Relaxed surfaces of Pd5BiSe (P4/mmm)

Miller indices refer to the conventional cell with roughly a = 4.2 Å, c = 7.1 Å. A slab's termination, or an adsorbate's site, needn't be the most stable one. Unless it was free, the lattice is the bulk crystal's, which may come from another functional.

A (001) slab (4 Bi, 20 Pd and 4 Se atoms), relaxed in RPBE:
28
Lattice="6.0107 0 0 0 6.0107 0 0 0 28.7388" pbc="T T F"
Se 0 0 7.512
Pd 1.534 1.534 8.772
Pd 4.477 1.534 8.772
Pd 1.534 4.477 8.772
Pd 4.477 4.477 8.772
Bi 3.005 0 10.714
Bi 0 3.005 10.714
Pd 3.005 3.005 10.784
Pd 0 0 10.881
Pd 1.505 1.505 12.863
Pd 4.506 1.505 12.863
Pd 1.505 4.506 12.863
Pd 4.506 4.506 12.863
Se 3.005 3.005 14.336
Se 0 0 14.402
Pd 1.5 1.5 15.875
Pd 4.51 1.5 15.875
Pd 1.5 4.51 15.875
Pd 4.51 4.51 15.875
Pd 3.005 3.005 17.858
Pd 0 0 17.955
Bi 3.005 0 18.025
Bi 0 3.005 18.025
Pd 1.472 1.472 19.967
Pd 4.539 1.472 19.967
Pd 1.472 4.539 19.967
Pd 4.539 4.539 19.967
Se 3.005 3.005 21.227

A (001) slab with O added as an adsorbate (4 Bi, 1 O, 20 Pd and 4 Se atoms), relaxed in RPBE with the first 15 atoms held:
29
Lattice="6.0107 0 0 0 6.0107 0 0 0 28.7388" pbc="T T F"
Se 0 0 6.262
Pd 1.534 1.534 7.522
Pd 4.477 1.534 7.522
Pd 1.534 4.477 7.522
Pd 4.477 4.477 7.522
Bi 3.005 0 9.464
Bi 0 3.005 9.464
Pd 3.005 3.005 9.534
Pd 0 0 9.631
Pd 1.505 1.505 11.613
Pd 4.506 1.505 11.613
Pd 1.505 4.506 11.613
Pd 4.506 4.506 11.613
Se 3.005 3.005 13.086
Se 0 0 13.152
Pd 1.519 1.519 14.633
Pd 4.498 1.521 14.633
Pd 1.521 4.498 14.633
Pd 4.496 4.496 14.634
Pd 0.003 0.003 16.621
Bi 3.009 0.004 16.705
Bi 0.004 3.009 16.705
Pd 3.008 3.008 16.796
Pd 1.459 1.459 18.776
Pd 4.559 1.46 18.776
Pd 1.46 4.559 18.776
Pd 4.559 4.559 18.776
O 0.004 0.004 19.518
Se 3.009 3.009 19.916

A (001) slab with O2H added as an adsorbate (4 Bi, 1 H, 2 O, 20 Pd and 4 Se atoms), relaxed in RPBE with the first 15 atoms held:
31
Lattice="6.0107 0 0 0 6.0107 0 0 0 28.7388" pbc="T T F"
Se 0 0 6.262
Pd 1.534 1.534 7.522
Pd 4.477 1.534 7.522
Pd 1.534 4.477 7.522
Pd 4.477 4.477 7.522
Bi 3.005 0 9.464
Bi 0 3.005 9.464
Pd 3.005 3.005 9.534
Pd 0 0 9.631
Pd 1.505 1.505 11.613
Pd 4.506 1.505 11.613
Pd 1.505 4.506 11.613
Pd 4.506 4.506 11.613
Se 3.005 3.005 13.086
Se 0 0 13.152
Pd 1.49 1.516 14.6
Pd 4.522 1.517 14.6
Pd 1.512 4.512 14.664
Pd 4.499 4.512 14.664
Bi 3.005 0.041 16.722
Pd 0 0.1 16.709
Pd 3.006 2.893 16.685
Bi 0 3.05 16.757
Pd 1.488 4.625 18.65
Pd 4.521 4.627 18.651
Pd 1.52 1.56 18.824
Pd 4.49 1.563 18.826
Se 3.004 3.183 20.009
O 6.005 1.481 20.4
O 6 0.247 21.198
H 5.938 0.638 22.093
